Relaxed structures from a DFT study of these cases:
- bis(ethylcyclopentadienyl)ruthenium adsorbed on a full inhibitor layer of HCOOH (bound by HCOOH → CHO2* + ½ H2; 6.7 per nm²) on bare Cu(111)
- the reaction Ru(EtCp)2 → C14H17Ru* + H* (by C-H scission; Ru(EtCp)2 = bis(ethylcyclopentadienyl)ruthenium) at a full inhibitor layer of HCOOH (bound by HCOOH → CHO2* + ½ H2; 6.7 per nm²) on bare Cu(111)
- bis(ethylcyclopentadienyl)ruthenium adsorbed on a full inhibitor layer of HCOOH (bound by HCOOH → CHO2* + ½ H2; 6.7 per nm²), less one molecule per cell, on bare Cu(111)
- the reaction Ru(EtCp)2 → C14H17Ru* + H* (by C-H scission; Ru(EtCp)2 = bis(ethylcyclopentadienyl)ruthenium) at a full inhibitor layer of HCOOH (bound by HCOOH → CHO2* + ½ H2; 6.7 per nm²), less one molecule per cell, on bare Cu(111)

They can include metastable forms and reference structures, such as a clean host or a free molecule. Learned potentials proposed many of the starting structures, and made any amorphous part.

A slab (C23Cu108H27O18Ru), relaxed in r2SCAN+rVV10 with the first 54 atoms held:
177
Lattice="13.0813 0 0 -6.5407 11.3288 0 0 0 27.5" pbc="T T F"
Cu 2.907 0 6
Cu 7.267 0 6
Cu 11.628 0 6
Cu 0.727 1.259 6
Cu 5.087 1.259 6
Cu 9.448 1.259 6
Cu -1.454 2.518 6
Cu 2.907 2.518 6
Cu 7.267 2.518 6
Cu 0.727 3.776 6
Cu 5.087 3.776 6
Cu 9.448 3.776 6
Cu -1.454 5.035 6
Cu 2.907 5.035 6
Cu 7.267 5.035 6
Cu -3.634 6.294 6
Cu 0.727 6.294 6
Cu 5.087 6.294 6
Cu -1.454 7.553 6
Cu 2.907 7.553 6
Cu 7.267 7.553 6
Cu -3.634 8.811 6
Cu 0.727 8.811 6
Cu 5.087 8.811 6
Cu -5.814 10.07 6
Cu -1.453 10.07 6
Cu 2.907 10.07 6
Cu 1.454 0 8.055
Cu 5.814 0 8.055
Cu 10.174 0 8.055
Cu -0.727 1.259 8.055
Cu 3.634 1.259 8.055
Cu 7.994 1.259 8.055
Cu 1.454 2.518 8.055
Cu 5.814 2.518 8.055
Cu 10.174 2.518 8.055
Cu -0.727 3.776 8.055
Cu 3.634 3.776 8.055
Cu 7.994 3.776 8.055
Cu -2.907 5.035 8.055
Cu 1.454 5.035 8.055
Cu 5.814 5.035 8.055
Cu -0.727 6.294 8.055
Cu 3.634 6.294 8.055
Cu 7.994 6.294 8.055
Cu -2.907 7.553 8.055
Cu 1.454 7.553 8.055
Cu 5.814 7.553 8.055
Cu -5.087 8.811 8.055
Cu -0.727 8.811 8.055
Cu 3.634 8.811 8.055
Cu -2.907 10.07 8.055
Cu 1.454 10.07 8.055
Cu 5.814 10.07 8.055
Cu 10.896 1.257 10.045
Cu 2.161 1.24 10.14
Cu 6.536 1.225 10.137
Cu -0.011 2.499 10.137
Cu 4.351 2.489 10.08
Cu 8.703 2.501 10.056
Cu -2.172 3.773 10.106
Cu 2.149 3.754 10.088
Cu 6.55 3.752 10.088
Cu 4.35 5.034 10.091
Cu 8.704 5.041 10.124
Cu 2.154 6.254 10.09
Cu 4.367 7.535 10.082
Cu 2.146 8.797 10.058
Cu 6.528 8.773 10.108
Cu 4.351 10.032 10.058
Cu -4.333 10.065 10.121
Cu -0.005 10.057 10.137
Cu -2.174 11.311 10.14
Cu 2.131 11.305 10.071
Cu 6.545 11.316 10.068
Cu -0.016 5.029 10.17
Cu -2.189 6.296 10.166
Cu 6.532 6.277 10.162
Cu -0.021 7.538 10.154
Cu 8.721 7.54 10.161
Cu -2.188 8.802 10.16
Cu 9.428 1.192 12.007
Cu 5.102 3.77 12.031
Cu 2.893 7.543 12
Cu 2.887 10.086 12.029
Cu 7.238 10.058 12.045
Cu 5.04 11.291 12.002
Cu 5.121 1.307 12.135
Cu 2.889 2.522 12.093
Cu 7.325 2.465 12.104
Cu 11.566 2.452 12.141
Cu 9.438 3.712 12.066
Cu 2.894 4.994 12.104
Cu 0.782 8.827 12.144
Cu -1.397 10.101 12.144
Cu 2.909 0.034 12.206
Cu 0.671 1.185 12.191
Cu 0.676 3.704 12.175
Cu -1.479 4.982 12.195
Cu 7.214 5.001 12.184
Cu 9.408 6.229 12.209
Cu 0.742 6.262 12.201
Cu 5.012 6.304 12.177
Cu -1.454 7.558 12.213
Cu 7.222 7.552 12.188
Cu -3.667 8.834 12.194
Cu 5.036 8.85 12.158
O 3.084 3.857 13.858
O 1.431 8.699 14.036
O 3.029 0.555 14.134
O 5.062 1.526 14.094
O 7.69 2.639 14.12
O 6.717 4.655 14.131
O 1.26 6.454 14.127
O 4.538 6.596 14.098
O 7.261 7.723 14.149
O 4.711 8.844 14.129
O -3.957 8.978 14.146
O -1.188 10.061 14.08
O 0.218 0.738 14.158
O 11.45 1.987 14.151
O 0.882 3.577 14.174
O -1.597 4.954 14.161
O 9.471 5.961 14.185
O -1.372 7.823 14.183
H 8.849 0.081 14.355
Cu 9.541 2.131 14.374
C 2.041 3.738 14.583
C 1.46 7.584 14.626
C 4.041 1.061 14.665
C 12.295 1.201 14.711
C 7.098 3.627 14.697
C -2.564 5.519 14.722
C 4.61 7.711 14.666
C 8.183 8.364 14.702
C -1.295 8.968 14.685
C 2.18 11.312 15.434
H 6.668 0.788 15.739
H 2.206 3.77 15.671
H 1.695 7.617 15.704
H 12.079 0.927 15.753
H 4.032 1.124 15.768
H 6.915 3.51 15.771
H -2.5 5.621 15.817
H 4.552 7.697 15.768
H 8.161 8.401 15.804
H -1.302 9.022 15.787
H 4.031 10.215 16.018
C 7.531 0.293 16.159
H -1.857 3.301 16.193
C 3.069 10.612 16.302
H 8.75 4.19 16.754
C 10.622 3.006 17.041
Ru 9.239 1.262 17.18
C 9.306 3.477 17.343
C 1.121 11.09 17.478
C 2.414 10.473 17.561
H 6.22 2.852 17.75
H 6.668 4.551 17.925
C 11.029 2.142 18.096
H 11.979 1.637 18.176
H -0.714 10.366 18.235
H 2.827 9.99 18.434
H 6.1 0.734 18.54
C 6.457 3.633 18.476
C 0.057 11.089 18.531
C 8.891 2.916 18.59
C 9.966 2.087 19.047
H 5.57 3.812 19.084
C 7.636 3.219 19.347
H 7.367 2.346 19.949
C 0.559 10.741 19.926
H 9.97 1.521 19.967
H 0.945 9.721 19.963
H 7.853 4.021 20.063
H 7.904 0.084 20.231
H -0.245 10.817 20.659

A slab (C9Cu108H9O18), relaxed in r2SCAN+rVV10 with the first 54 atoms held:
144
Lattice="13.0813 0 0 -6.5407 11.3288 0 0 0 22.5" pbc="T T F"
Cu 2.907 0 6
Cu 7.267 0 6
Cu 11.628 0 6
Cu 0.727 1.259 6
Cu 5.087 1.259 6
Cu 9.448 1.259 6
Cu -1.454 2.518 6
Cu 2.907 2.518 6
Cu 7.267 2.518 6
Cu 0.727 3.776 6
Cu 5.087 3.776 6
Cu 9.448 3.776 6
Cu -1.454 5.035 6
Cu 2.907 5.035 6
Cu 7.267 5.035 6
Cu -3.634 6.294 6
Cu 0.727 6.294 6
Cu 5.087 6.294 6
Cu -1.454 7.553 6
Cu 2.907 7.553 6
Cu 7.267 7.553 6
Cu -3.634 8.811 6
Cu 0.727 8.811 6
Cu 5.087 8.811 6
Cu -5.814 10.07 6
Cu -1.453 10.07 6
Cu 2.907 10.07 6
Cu 1.454 0 8.056
Cu 5.814 0 8.056
Cu 10.174 0 8.056
Cu -0.727 1.259 8.056
Cu 3.634 1.259 8.056
Cu 7.994 1.259 8.056
Cu 1.454 2.518 8.056
Cu 5.814 2.518 8.056
Cu 10.174 2.518 8.056
Cu -0.727 3.776 8.056
Cu 3.634 3.776 8.056
Cu 7.994 3.776 8.056
Cu -2.907 5.035 8.056
Cu 1.454 5.035 8.056
Cu 5.814 5.035 8.056
Cu -0.727 6.294 8.056
Cu 3.634 6.294 8.056
Cu 7.994 6.294 8.056
Cu -2.907 7.553 8.056
Cu 1.454 7.553 8.056
Cu 5.814 7.553 8.056
Cu -5.087 8.811 8.056
Cu -0.727 8.811 8.056
Cu 3.634 8.811 8.056
Cu -2.907 10.07 8.056
Cu 1.454 10.07 8.056
Cu 5.814 10.07 8.056
Cu 2.148 1.242 10.089
Cu 6.527 1.243 10.115
Cu 10.909 1.247 10.078
Cu -0.023 2.51 10.124
Cu 4.36 2.502 10.1
Cu 8.721 2.516 10.099
Cu 6.533 3.733 10.086
Cu 2.153 3.768 10.094
Cu 10.899 3.77 10.116
Cu 4.333 5.005 10.098
Cu 8.693 5.022 10.085
Cu -2.181 6.286 10.13
Cu 6.527 6.278 10.081
Cu 8.718 7.53 10.111
Cu 4.341 7.556 10.091
Cu -2.19 8.797 10.132
Cu 2.156 8.765 10.127
Cu 6.533 8.787 10.114
Cu -0.019 10.022 10.13
Cu -4.345 10.075 10.102
Cu 4.364 10.06 10.088
Cu -2.177 11.313 10.13
Cu 2.168 11.304 10.059
Cu 6.548 11.288 10.098
Cu -0.002 5.031 10.151
Cu 2.176 6.275 10.161
Cu -0.023 7.531 10.17
Cu 2.892 2.488 12.047
Cu 5.038 6.293 12.048
Cu 2.902 0.039 12.142
Cu 0.682 1.219 12.128
Cu 9.445 1.199 12.063
Cu 5.087 3.749 12.131
Cu 9.399 3.776 12.114
Cu 7.182 4.992 12.081
Cu 9.388 6.25 12.121
Cu 7.212 7.462 12.129
Cu -3.674 8.802 12.115
Cu 5.082 8.846 12.136
Cu -5.784 10.02 12.125
Cu 2.904 10.085 12.069
Cu 0.754 11.297 12.083
Cu 5.087 11.303 12.108
Cu 5.132 1.271 12.167
Cu 7.335 2.438 12.156
Cu 11.525 2.509 12.151
Cu 0.706 3.709 12.158
Cu -1.431 5.024 12.155
Cu 2.909 4.962 12.174
Cu 0.731 6.292 12.195
Cu 2.951 7.539 12.195
Cu -1.525 7.556 12.208
Cu 0.758 8.819 12.218
Cu -1.45 10.082 12.177
O 6.137 4.458 13.847
O 12.765 0.522 13.854
O 9.283 5.065 13.855
O -4.773 9.407 13.899
O 2.773 0.836 13.993
O 4.899 1.557 14.119
O 11.298 2.193 14.14
O 7.484 2.686 14.139
O 0.923 3.476 14.102
O 2.979 4.396 14.082
O -1.576 4.989 14.126
O 0.825 6.443 14.14
O 3.567 7.315 14.112
O 7.323 7.405 14.131
O -2 7.803 14.149
O 4.966 9.071 14.121
O -1.687 10.029 14.138
O 0.934 8.69 14.187
C 3.798 1.23 14.615
C 12.07 1.316 14.569
C 6.794 3.628 14.562
C 1.962 3.917 14.648
C -2.732 5.014 14.563
C 7.814 8.456 14.583
C 0.923 7.549 14.717
C 4.3 8.163 14.677
C -1.914 8.934 14.696
H 6.735 3.782 15.648
H 12.158 1.188 15.656
H 3.701 1.313 15.708
H 1.999 3.861 15.747
H -2.879 4.986 15.651
H 7.835 8.585 15.676
H 1.002 7.52 15.815
H 4.365 8.103 15.774
H -2.058 8.96 15.788

A slab (C23Cu108H27O18Ru), relaxed in r2SCAN+rVV10 with the first 54 atoms held:
177
Lattice="13.0813 0 0 -6.5407 11.3288 0 0 0 27.5" pbc="T T F"
Cu 2.907 0 6
Cu 7.267 0 6
Cu 11.628 0 6
Cu 0.727 1.259 6
Cu 5.087 1.259 6
Cu 9.448 1.259 6
Cu -1.454 2.518 6
Cu 2.907 2.518 6
Cu 7.267 2.518 6
Cu 0.727 3.776 6
Cu 5.087 3.776 6
Cu 9.448 3.776 6
Cu -1.454 5.035 6
Cu 2.907 5.035 6
Cu 7.267 5.035 6
Cu -3.634 6.294 6
Cu 0.727 6.294 6
Cu 5.087 6.294 6
Cu -1.454 7.553 6
Cu 2.907 7.553 6
Cu 7.267 7.553 6
Cu -3.634 8.811 6
Cu 0.727 8.811 6
Cu 5.087 8.811 6
Cu -5.814 10.07 6
Cu -1.453 10.07 6
Cu 2.907 10.07 6
Cu 1.454 0 8.055
Cu 5.814 0 8.055
Cu 10.174 0 8.055
Cu -0.727 1.259 8.055
Cu 3.634 1.259 8.055
Cu 7.994 1.259 8.055
Cu 1.454 2.518 8.055
Cu 5.814 2.518 8.055
Cu 10.174 2.518 8.055
Cu -0.727 3.776 8.055
Cu 3.634 3.776 8.055
Cu 7.994 3.776 8.055
Cu -2.907 5.035 8.055
Cu 1.454 5.035 8.055
Cu 5.814 5.035 8.055
Cu -0.727 6.294 8.055
Cu 3.634 6.294 8.055
Cu 7.994 6.294 8.055
Cu -2.907 7.553 8.055
Cu 1.454 7.553 8.055
Cu 5.814 7.553 8.055
Cu -5.087 8.811 8.055
Cu -0.727 8.811 8.055
Cu 3.634 8.811 8.055
Cu -2.907 10.07 8.055
Cu 1.454 10.07 8.055
Cu 5.814 10.07 8.055
Cu 2.145 1.249 10.086
Cu 10.882 1.244 10.107
Cu 6.538 1.252 10.138
Cu -0.027 2.503 10.117
Cu 4.359 2.5 10.089
Cu 8.718 2.507 10.135
Cu 6.533 3.738 10.061
Cu 2.152 3.769 10.093
Cu 10.898 3.761 10.117
Cu -0.004 5.015 10.147
Cu 4.325 5.019 10.087
Cu 8.707 5.021 10.066
Cu -2.176 6.278 10.127
Cu 6.521 6.295 10.057
Cu 4.349 7.548 10.097
Cu 8.72 7.527 10.094
Cu -2.191 8.792 10.122
Cu 2.174 8.764 10.127
Cu 6.54 8.793 10.116
Cu -4.346 10.077 10.106
Cu 4.365 10.055 10.1
Cu -2.186 11.317 10.129
Cu 2.179 11.311 10.066
Cu 6.55 11.29 10.091
Cu 2.171 6.278 10.166
Cu -0.023 7.514 10.157
Cu -0.003 10.048 10.155
H 0.012 10.062 11.923
Cu 2.89 2.49 12.047
Cu 7.213 5.025 12
Cu 2.874 0.053 12.149
Cu 0.685 1.218 12.117
Cu 5.071 3.756 12.077
Cu 9.412 3.797 12.117
Cu 5.061 6.283 12.057
Cu 9.4 6.255 12.107
Cu 7.241 7.469 12.115
Cu -3.686 8.803 12.102
Cu 7.294 10.016 12.138
Cu 2.935 10.062 12.078
Cu 5.114 11.294 12.091
Cu 7.373 0.08 12.238
Cu 9.43 1.218 12.176
Cu 5.108 1.29 12.162
Cu 11.527 2.497 12.152
Cu 7.279 2.552 12.185
Cu 0.702 3.688 12.158
Cu -1.425 5.006 12.157
Cu 2.902 4.951 12.175
Cu 0.738 6.235 12.198
Cu -1.535 7.534 12.204
Cu 2.976 7.507 12.206
Cu 0.809 8.68 12.231
Cu 5.107 8.819 12.151
Cu -1.582 10.077 12.231
O 5.892 4.768 13.731
O -0.275 0.513 13.852
O 9.305 4.983 13.856
O -4.78 9.392 13.912
C 8.554 0.435 13.974
O 2.79 0.804 14.025
O 4.937 1.467 14.128
O 0.925 3.412 14.105
O 2.992 4.303 14.071
O -1.555 4.984 14.135
O 3.554 7.246 14.13
O 7.51 7.303 14.11
O -2.041 7.751 14.148
O 5.181 8.791 14.143
O 11.364 2.203 14.157
O 7.229 3.031 14.166
O 0.848 6.302 14.161
O 0.827 8.545 14.203
H 2.721 9.727 14.175
O -1.707 9.973 14.215
H 7.502 0.322 14.3
H 8.828 1.429 14.34
C 6.588 4.034 14.513
H 3.948 10.943 14.475
C 3.836 1.151 14.635
C 12.151 1.334 14.576
C 1.975 3.832 14.644
C -2.712 5.037 14.565
C 7.905 8.386 14.58
C 2.895 10.715 14.635
C 0.877 7.407 14.742
C 4.438 7.941 14.692
C -1.931 8.86 14.735
H 6.612 4.339 15.567
H -2.865 5.134 15.649
H 3.766 1.2 15.733
H 12.284 1.234 15.662
H 2.024 3.761 15.743
H 7.933 8.491 15.675
H 9.013 3.017 15.826
H 0.95 7.393 15.841
H 4.562 7.796 15.776
H -2.048 8.842 15.831
C 2.686 10.53 16.104
H 0.47 10.328 16.311
H -1.51 3.105 16.564
C 1.443 10.314 16.78
C 8.885 2.772 16.869
H 4.789 10.501 16.869
H 6.681 2.4 17.015
C 3.732 10.416 17.08
C 7.644 2.452 17.501
Ru 8.952 0.732 17.648
C -1.723 3.092 17.636
C 9.93 2.695 17.844
H -2.089 5.231 17.801
H -0.397 4.774 18.013
H -1.058 2.354 18.093
C -1.425 4.474 18.225
C 1.722 10.064 18.159
C 3.138 10.129 18.346
C 7.914 2.182 18.879
H 0.991 9.864 18.928
C 9.32 2.326 19.087
H -1.57 4.48 19.307
H 3.662 9.979 19.277
H 7.185 1.912 19.628
H 9.838 2.192 20.026

A slab (C23Cu108H27O18Ru), relaxed in r2SCAN+rVV10 with the first 54 atoms held:
177
Lattice="13.0813 0 0 -6.5407 11.3288 0 0 0 27.5" pbc="T T F"
Cu 2.907 0 6
Cu 7.267 0 6
Cu 11.628 0 6
Cu 0.727 1.259 6
Cu 5.087 1.259 6
Cu 9.448 1.259 6
Cu -1.454 2.518 6
Cu 2.907 2.518 6
Cu 7.267 2.518 6
Cu 0.727 3.776 6
Cu 5.087 3.776 6
Cu 9.448 3.776 6
Cu -1.454 5.035 6
Cu 2.907 5.035 6
Cu 7.267 5.035 6
Cu -3.634 6.294 6
Cu 0.727 6.294 6
Cu 5.087 6.294 6
Cu -1.454 7.553 6
Cu 2.907 7.553 6
Cu 7.267 7.553 6
Cu -3.634 8.811 6
Cu 0.727 8.811 6
Cu 5.087 8.811 6
Cu -5.814 10.07 6
Cu -1.453 10.07 6
Cu 2.907 10.07 6
Cu 1.454 0 8.055
Cu 5.814 0 8.055
Cu 10.174 0 8.055
Cu -0.727 1.259 8.055
Cu 3.634 1.259 8.055
Cu 7.994 1.259 8.055
Cu 1.454 2.518 8.055
Cu 5.814 2.518 8.055
Cu 10.174 2.518 8.055
Cu -0.727 3.776 8.055
Cu 3.634 3.776 8.055
Cu 7.994 3.776 8.055
Cu -2.907 5.035 8.055
Cu 1.454 5.035 8.055
Cu 5.814 5.035 8.055
Cu -0.727 6.294 8.055
Cu 3.634 6.294 8.055
Cu 7.994 6.294 8.055
Cu -2.907 7.553 8.055
Cu 1.454 7.553 8.055
Cu 5.814 7.553 8.055
Cu -5.087 8.811 8.055
Cu -0.727 8.811 8.055
Cu 3.634 8.811 8.055
Cu -2.907 10.07 8.055
Cu 1.454 10.07 8.055
Cu 5.814 10.07 8.055
Cu 2.144 1.247 10.086
Cu 10.881 1.242 10.107
Cu 6.537 1.25 10.139
Cu -0.028 2.502 10.117
Cu 4.359 2.498 10.089
Cu 8.718 2.506 10.135
Cu 6.533 3.736 10.061
Cu 2.152 3.768 10.093
Cu 10.898 3.76 10.116
Cu -0.004 5.014 10.146
Cu 4.324 5.017 10.086
Cu 8.706 5.019 10.066
Cu -2.176 6.277 10.126
Cu 6.521 6.293 10.057
Cu 4.347 7.548 10.096
Cu 8.72 7.526 10.094
Cu -2.192 8.79 10.123
Cu 2.173 8.763 10.127
Cu 6.54 8.791 10.116
Cu -4.346 10.076 10.107
Cu 4.365 10.054 10.1
Cu -2.187 11.315 10.129
Cu 2.178 11.309 10.066
Cu 6.549 11.289 10.09
Cu 2.17 6.276 10.165
Cu -0.024 7.513 10.157
Cu -0.004 10.046 10.156
H 0.012 10.062 11.921
Cu 2.891 2.49 12.045
Cu 7.212 5.024 12.003
Cu 0.686 1.217 12.116
Cu 5.072 3.756 12.078
Cu 9.412 3.795 12.117
Cu 5.06 6.283 12.053
Cu 9.4 6.254 12.106
Cu 7.241 7.467 12.115
Cu -3.688 8.802 12.104
Cu 7.294 10.015 12.136
Cu 2.935 10.061 12.078
Cu 5.114 11.294 12.091
Cu 2.874 0.053 12.15
Cu 7.373 0.079 12.239
Cu 9.43 1.216 12.175
Cu 5.108 1.29 12.164
Cu 7.279 2.549 12.185
Cu 11.527 2.496 12.151
Cu 0.703 3.687 12.158
Cu -1.425 5.004 12.155
Cu 2.903 4.951 12.175
Cu 0.738 6.234 12.197
Cu -1.536 7.532 12.206
Cu 2.976 7.507 12.206
Cu 0.808 8.679 12.232
Cu 5.107 8.817 12.15
Cu -1.583 10.075 12.232
O 5.898 4.762 13.733
O -0.275 0.511 13.853
O 9.304 4.979 13.855
O -4.781 9.388 13.912
C 8.558 0.43 13.975
O 2.789 0.794 14.028
O 4.934 1.463 14.129
O 0.926 3.412 14.105
O 2.993 4.303 14.071
O -1.556 4.982 14.134
O 3.552 7.243 14.131
O 7.511 7.298 14.11
O 5.184 8.782 14.142
O 11.366 2.202 14.155
O 7.231 3.022 14.168
O 0.847 6.301 14.161
O -2.041 7.745 14.153
O 0.826 8.544 14.204
H 2.727 9.72 14.165
O -1.71 9.969 14.215
H 7.509 0.313 14.307
H 8.834 1.423 14.342
C 6.589 4.025 14.515
H 3.957 10.936 14.455
C 3.834 1.142 14.636
C 12.151 1.333 14.576
C 1.977 3.832 14.644
C -2.713 5.037 14.564
C 7.902 8.383 14.58
C 2.906 10.707 14.626
C 0.877 7.405 14.742
C 4.44 7.932 14.691
C -1.932 8.856 14.737
H 6.607 4.326 15.571
H -2.866 5.14 15.647
H 3.766 1.187 15.735
H 12.283 1.234 15.662
H 2.027 3.762 15.742
H 7.923 8.491 15.675
H 9.023 3.023 15.828
H 0.951 7.391 15.841
H 4.569 7.782 15.774
H -2.048 8.841 15.834
C 2.715 10.52 16.096
H 0.503 10.303 16.327
H -1.49 3.12 16.551
C 1.481 10.299 16.785
H 4.826 10.488 16.833
C 8.906 2.769 16.87
H 6.704 2.395 17.033
C 3.772 10.409 17.058
C 7.671 2.442 17.51
Ru 8.989 0.723 17.646
C -1.701 3.108 17.623
C 9.958 2.696 17.837
H -2.078 5.247 17.777
H -0.386 4.798 18.001
H -1.028 2.377 18.081
C -1.414 4.494 18.208
C 1.777 10.048 18.16
C 3.194 10.118 18.33
C 7.952 2.172 18.885
H 1.057 9.837 18.935
C 9.359 2.323 19.084
H -1.565 4.504 19.289
H 3.73 9.958 19.252
H 7.229 1.906 19.64
H 9.882 2.2 20.02

A slab (C23Cu108H27O18Ru), relaxed in r2SCAN+rVV10 with the first 54 atoms held:
177
Lattice="13.0813 0 0 -6.5407 11.3288 0 0 0 27.5" pbc="T T F"
Cu 2.907 0 6
Cu 7.267 0 6
Cu 11.628 0 6
Cu 0.727 1.259 6
Cu 5.087 1.259 6
Cu 9.448 1.259 6
Cu -1.454 2.518 6
Cu 2.907 2.518 6
Cu 7.267 2.518 6
Cu 0.727 3.776 6
Cu 5.087 3.776 6
Cu 9.448 3.776 6
Cu -1.454 5.035 6
Cu 2.907 5.035 6
Cu 7.267 5.035 6
Cu -3.634 6.294 6
Cu 0.727 6.294 6
Cu 5.087 6.294 6
Cu -1.454 7.553 6
Cu 2.907 7.553 6
Cu 7.267 7.553 6
Cu -3.634 8.811 6
Cu 0.727 8.811 6
Cu 5.087 8.811 6
Cu -5.814 10.07 6
Cu -1.453 10.07 6
Cu 2.907 10.07 6
Cu 1.454 0 8.055
Cu 5.814 0 8.055
Cu 10.174 0 8.055
Cu -0.727 1.259 8.055
Cu 3.634 1.259 8.055
Cu 7.994 1.259 8.055
Cu 1.454 2.518 8.055
Cu 5.814 2.518 8.055
Cu 10.174 2.518 8.055
Cu -0.727 3.776 8.055
Cu 3.634 3.776 8.055
Cu 7.994 3.776 8.055
Cu -2.907 5.035 8.055
Cu 1.454 5.035 8.055
Cu 5.814 5.035 8.055
Cu -0.727 6.294 8.055
Cu 3.634 6.294 8.055
Cu 7.994 6.294 8.055
Cu -2.907 7.553 8.055
Cu 1.454 7.553 8.055
Cu 5.814 7.553 8.055
Cu -5.087 8.811 8.055
Cu -0.727 8.811 8.055
Cu 3.634 8.811 8.055
Cu -2.907 10.07 8.055
Cu 1.454 10.07 8.055
Cu 5.814 10.07 8.055
Cu 6.541 1.249 10.082
Cu 10.91 1.243 10.117
Cu 2.149 1.26 10.083
Cu 4.336 2.519 10.103
Cu 8.722 2.516 10.123
Cu 6.528 3.745 10.101
Cu 2.158 3.752 10.128
Cu 10.907 3.753 10.146
Cu 4.334 5.02 10.092
Cu 8.709 5.004 10.081
Cu -2.158 6.278 10.108
Cu 2.162 6.289 10.143
Cu 6.527 6.28 10.078
Cu 4.338 7.54 10.12
Cu 8.711 7.528 10.056
Cu -2.175 8.797 10.089
Cu 2.154 8.777 10.119
Cu 6.529 8.792 10.131
Cu -0.014 10.044 10.115
Cu -4.389 10.06 10.068
Cu 4.369 10.052 10.112
Cu -2.183 11.311 10.059
Cu 2.181 11.311 10.07
Cu -0.013 2.501 10.17
Cu -0.003 5.016 10.165
Cu -0.02 7.542 10.152
Cu 6.529 11.3 10.173
Cu 9.426 6.264 12.034
Cu -3.653 8.794 12.021
Cu -3.623 11.302 12.015
Cu 5.116 1.243 12.067
Cu 9.406 1.221 12.102
Cu 2.932 2.453 12.148
Cu 5.066 3.7 12.137
Cu 2.887 5.016 12.109
Cu 7.274 4.985 12.084
Cu 5.07 6.304 12.08
Cu 7.294 7.474 12.101
Cu -1.473 10.124 12.136
Cu 2.874 10.079 12.071
Cu 0.732 11.327 12.094
Cu 0.743 1.202 12.182
Cu 7.248 2.443 12.189
Cu 11.582 2.473 12.199
Cu 0.708 3.745 12.207
Cu 9.394 3.752 12.16
Cu -1.485 5.037 12.179
Cu 0.683 6.337 12.176
Cu -1.538 7.588 12.198
Cu 2.909 7.579 12.201
Cu 5.102 8.795 12.154
Cu 0.701 8.865 12.189
Cu -5.769 10.01 12.216
Cu 5.044 11.28 12.192
O 5.701 5.031 13.535
O 3.167 1.855 14.042
O 2.886 4.92 14.032
O 7.688 7.294 14.046
O 1.114 0.951 14.114
O 0.939 3.807 14.147
O 9.248 4.301 14.063
O -1.757 5.158 14.107
O 0.572 6.583 14.103
O -2.258 8.001 14.086
O 5.206 8.588 14.113
O -5.088 9.523 14.077
O -2.01 10.239 14.054
O 11.526 0.05 14.152
O 11.587 2.297 14.161
O 3.154 7.689 14.172
O 0.569 8.828 14.158
H 7.21 3.236 14.279
C 2.198 1.298 14.627
H 9.419 1.77 14.604
C 7.226 2.204 14.613
C 1.926 4.395 14.646
C 10.268 4.773 14.644
C 7.886 8.394 14.619
C -2.224 9.142 14.62
C 11.644 1.168 14.708
C 0.576 7.686 14.686
C 4.203 8.122 14.702
C 8.426 1.447 14.874
C 5.529 5.195 14.853
C 6.131 1.507 15.223
H 5.106 1.836 15.22
H 5.764 6.224 15.161
H 2.536 9.818 15.208
C 8.068 0.275 15.616
O 5.19 4.331 15.613
H 2.326 1.1 15.702
H 1.974 4.442 15.744
H 10.203 4.859 15.738
H 7.999 8.363 15.715
H -2.413 9.178 15.706
C 6.652 0.324 15.814
H 11.775 1.164 15.801
H 0.573 7.651 15.786
H 4.252 8.084 15.802
C 2.443 10.51 16.049
H 7.789 5.367 16.177
H 3.441 10.916 16.228
H -0.472 10.913 16.337
Ru 7.578 2.058 16.772
H 0.971 9.319 17.112
C 7.825 5.392 17.27
C 1.958 9.752 17.277
H 6.763 7.279 17.407
H 8.789 5.847 17.525
H 5.725 5.855 17.53
H 2.639 8.936 17.529
H 9.977 3.435 17.786
C 7.811 3.997 17.833
C 6.697 6.265 17.809
C 8.962 3.175 18.051
H 1.884 10.416 18.14
C 6.681 3.283 18.345
H 5.658 3.622 18.306
C 8.553 1.976 18.708
C 7.136 2.043 18.89
H 6.739 6.331 18.898
H 9.203 1.174 19.025
H 6.52 1.293 19.361
